Relaxed structures from a DFT study of these cases:
- butyl(dimethylamino)dimethylsilane adsorbed on bare TiN(100)
- the reaction SiMe2(nBu)(NMe2) → C8H20NSi* + H* (by C-H scission, with the H going to the surface's N; SiMe2(nBu)(NMe2) = butyl(dimethylamino)dimethylsilane) on bare TiN(100)
- the reaction SiMe2(nBu)(NMe2) → SiMe2(nBu)* + NMe2* (SiMe2(nBu)(NMe2) = butyl(dimethylamino)dimethylsilane) on bare TiN(100)
- the reaction SiMe2(nBu)(NMe2) → C8H20NSi* + H* (by C-H scission, on the surface's metal atoms; SiMe2(nBu)(NMe2) = butyl(dimethylamino)dimethylsilane) on bare TiN(100)

They can include metastable forms and reference structures, such as a clean host or a free molecule. Learned potentials proposed many of the starting structures, and made any amorphous part.

A slab (C8H21N53SiTi52), relaxed in r2SCAN+rVV10 with the first 52 atoms held:
135
Lattice="10.77 0 0 0 10.77 0 0 0 30" pbc="T T F"
N 0 0 6
Ti 2.071 0.414 6
N 4.142 0.828 6
Ti 6.214 1.243 6
N 8.285 1.657 6
Ti 10.356 2.071 6
N 1.657 2.485 6
Ti 3.728 2.9 6
N 5.799 3.314 6
Ti 7.87 3.728 6
N 9.942 4.142 6
Ti 1.243 4.557 6
N 3.314 4.971 6
Ti 5.385 5.385 6
N 7.456 5.799 6
Ti 9.527 6.214 6
N 0.828 6.628 6
Ti 2.9 7.042 6
N 4.971 7.456 6
Ti 7.042 7.87 6
N 9.113 8.285 6
Ti 0.414 8.699 6
N 2.485 9.113 6
Ti 4.557 9.527 6
N 6.628 9.942 6
Ti 8.699 10.356 6
Ti 0 0 8.112
N 2.071 0.414 8.112
Ti 4.142 0.828 8.112
N 6.214 1.243 8.112
Ti 8.285 1.657 8.112
N 10.356 2.071 8.112
Ti 1.657 2.485 8.112
N 3.728 2.9 8.112
Ti 5.799 3.314 8.112
N 7.87 3.728 8.112
Ti 9.942 4.142 8.112
N 1.243 4.557 8.112
Ti 3.314 4.971 8.112
N 5.385 5.385 8.112
Ti 7.456 5.799 8.112
N 9.527 6.214 8.112
Ti 0.828 6.628 8.112
N 2.9 7.042 8.112
Ti 4.971 7.456 8.112
N 7.042 7.87 8.112
Ti 9.113 8.285 8.112
N 0.414 8.699 8.112
Ti 2.485 9.113 8.112
N 4.557 9.527 8.112
Ti 6.628 9.942 8.112
N 8.699 10.356 8.112
Ti 2.076 0.414 10.217
N 4.143 0.826 10.233
Ti 6.218 1.21 10.203
N 8.286 1.653 10.234
Ti 10.358 2.065 10.215
N 1.656 2.484 10.232
Ti 3.724 2.9 10.215
N 5.799 3.309 10.229
Ti 7.87 3.736 10.221
N 9.942 4.143 10.231
Ti 1.242 4.555 10.212
N 3.317 4.974 10.236
Ti 5.396 5.408 10.234
N 7.454 5.805 10.235
Ti 9.507 6.221 10.238
N 0.829 6.629 10.239
Ti 2.915 7.049 10.232
N 4.977 7.462 10.249
Ti 7.041 7.879 10.226
Ti 0.396 8.697 10.235
N 2.488 9.115 10.239
Ti 4.597 9.526 10.245
Ti 8.666 10.333 10.243
N 10.763 10.767 10.236
N 9.106 8.281 10.252
N 6.631 9.934 10.283
Ti 0.01 0.02 12.224
Ti 4.114 0.84 12.229
Ti 8.3 1.69 12.23
Ti 1.656 2.485 12.227
Ti 5.781 3.297 12.208
Ti 9.968 4.136 12.22
Ti 3.314 4.955 12.228
Ti 0.849 6.616 12.232
Ti 2.456 9.124 12.229
N 6.201 1.283 12.302
Ti 7.473 5.686 12.253
Ti 4.883 7.452 12.262
Ti 9.2 8.299 12.268
N 2.067 0.42 12.389
N 10.363 2.073 12.388
N 3.72 2.902 12.381
N 7.877 3.712 12.364
N 1.247 4.552 12.385
N 5.373 5.376 12.37
N 9.545 6.206 12.375
N 2.898 7.042 12.404
N 0.415 8.703 12.405
N 4.55 9.534 12.37
N 8.703 10.361 12.364
Ti 6.612 10.076 12.5
N 7.049 7.825 12.722
H 8.363 5.255 14.486
Si 7.119 7.505 14.461
N 6.557 10.492 14.519
H 6.614 5.012 14.572
H 9.051 9.132 14.645
H 8.577 0.294 14.748
H 5.084 1.232 14.745
H 7.422 1.655 14.672
H 4.736 8.318 14.662
H 4.464 10.327 14.743
C 7.433 5.661 14.905
C 7.573 0.606 15.033
C 5.3 0.182 15.059
C 8.651 8.295 15.225
H 9.442 7.549 15.345
C 5.432 7.734 15.271
H 4.977 6.764 15.484
H 7.542 0.684 16.132
H 5.302 0.204 16.161
H 5.518 8.284 16.212
H 8.428 8.712 16.211
H 8.557 3.599 16.32
C 7.541 5.491 16.431
H 6.819 3.467 16.463
C 7.686 4.025 16.833
H 8.4 6.053 16.814
H 6.657 5.91 16.925
C 7.823 3.835 18.337
H 7.931 2.781 18.6
H 8.698 4.366 18.721
H 6.946 4.22 18.861

A slab (C8H21N53SiTi52), relaxed in r2SCAN+rVV10 with the first 52 atoms held:
135
Lattice="10.77 0 0 0 10.77 0 0 0 30" pbc="T T F"
N 0 0 6
Ti 2.071 0.414 6
N 4.142 0.828 6
Ti 6.214 1.243 6
N 8.285 1.657 6
Ti 10.356 2.071 6
N 1.657 2.485 6
Ti 3.728 2.9 6
N 5.799 3.314 6
Ti 7.87 3.728 6
N 9.942 4.142 6
Ti 1.243 4.557 6
N 3.314 4.971 6
Ti 5.385 5.385 6
N 7.456 5.799 6
Ti 9.527 6.214 6
N 0.828 6.628 6
Ti 2.9 7.042 6
N 4.971 7.456 6
Ti 7.042 7.87 6
N 9.113 8.285 6
Ti 0.414 8.699 6
N 2.485 9.113 6
Ti 4.557 9.527 6
N 6.628 9.942 6
Ti 8.699 10.356 6
Ti 0 0 8.112
N 2.071 0.414 8.112
Ti 4.142 0.828 8.112
N 6.214 1.243 8.112
Ti 8.285 1.657 8.112
N 10.356 2.071 8.112
Ti 1.657 2.485 8.112
N 3.728 2.9 8.112
Ti 5.799 3.314 8.112
N 7.87 3.728 8.112
Ti 9.942 4.142 8.112
N 1.243 4.557 8.112
Ti 3.314 4.971 8.112
N 5.385 5.385 8.112
Ti 7.456 5.799 8.112
N 9.527 6.214 8.112
Ti 0.828 6.628 8.112
N 2.9 7.042 8.112
Ti 4.971 7.456 8.112
N 7.042 7.87 8.112
Ti 9.113 8.285 8.112
N 0.414 8.699 8.112
Ti 2.485 9.113 8.112
N 4.557 9.527 8.112
Ti 6.628 9.942 8.112
N 8.699 10.356 8.112
Ti 2.068 0.409 10.226
N 4.139 0.829 10.237
Ti 6.213 1.249 10.225
N 8.284 1.663 10.238
Ti 10.348 2.105 10.225
N 1.652 2.491 10.244
Ti 3.722 2.903 10.229
N 5.804 3.319 10.239
Ti 7.893 3.756 10.241
Ti 1.208 4.579 10.233
N 3.31 4.97 10.247
Ti 5.404 5.387 10.239
N 0.826 6.624 10.24
Ti 2.876 7.033 10.227
N 4.97 7.453 10.239
Ti 7.057 7.852 10.232
N 9.118 8.276 10.241
Ti 0.416 8.659 10.227
N 2.485 9.109 10.243
Ti 4.561 9.526 10.231
N 6.63 9.938 10.235
Ti 8.699 10.353 10.235
N 10.769 10.768 10.243
N 9.94 4.143 10.258
N 7.464 5.802 10.261
Ti 9.543 6.188 10.251
Ti 4.137 0.829 12.232
Ti 8.285 1.649 12.233
Ti 1.653 2.484 12.235
Ti 5.793 3.315 12.234
Ti 3.316 4.968 12.239
Ti 4.971 7.455 12.229
Ti 9.12 8.293 12.242
Ti 2.483 9.113 12.24
Ti 6.623 9.944 12.233
Ti 0.002 10.766 12.227
N 9.533 6.214 12.348
N 2.068 0.414 12.39
N 6.21 1.243 12.364
N 10.358 2.057 12.352
N 3.725 2.897 12.393
N 7.858 3.718 12.351
N 1.252 4.546 12.364
N 5.379 5.385 12.384
Ti 7.458 5.812 12.365
Ti 0.849 6.631 12.444
N 2.915 7.044 12.359
N 7.036 7.883 12.35
N 0.415 8.713 12.361
N 4.555 9.529 12.392
N 8.7 10.357 12.393
Ti 9.925 4.138 12.5
H 0.878 6.694 14.213
H 8.228 8.092 14.529
H 6.198 3.474 14.601
H 7.841 1.573 14.725
C 9.808 4.048 14.682
N 7.607 6.078 14.735
H 7.015 10.047 14.698
H 9.564 6.917 14.792
H 5.954 7.383 14.784
H 5.334 1.181 14.891
H 10.033 3.015 14.979
H 10.64 4.675 15.027
H 5.545 5.674 15.031
C 8.539 7.181 15.06
C 6.278 6.447 15.255
C 6.833 3.331 15.49
Si 8.266 4.565 15.507
C 7.232 1.865 15.597
H 5.537 9.583 15.567
C 6.414 10.231 15.6
C 6.034 0.928 15.696
H 8.504 7.426 16.129
H 6.174 3.58 16.333
H 6.298 6.625 16.339
H 7.041 9.918 16.439
H 7.892 1.711 16.46
H 5.504 1.119 16.635
C 8.533 4.957 17.331
H 9.409 5.589 17.486
H 7.675 5.429 17.817
H 8.724 4.017 17.857
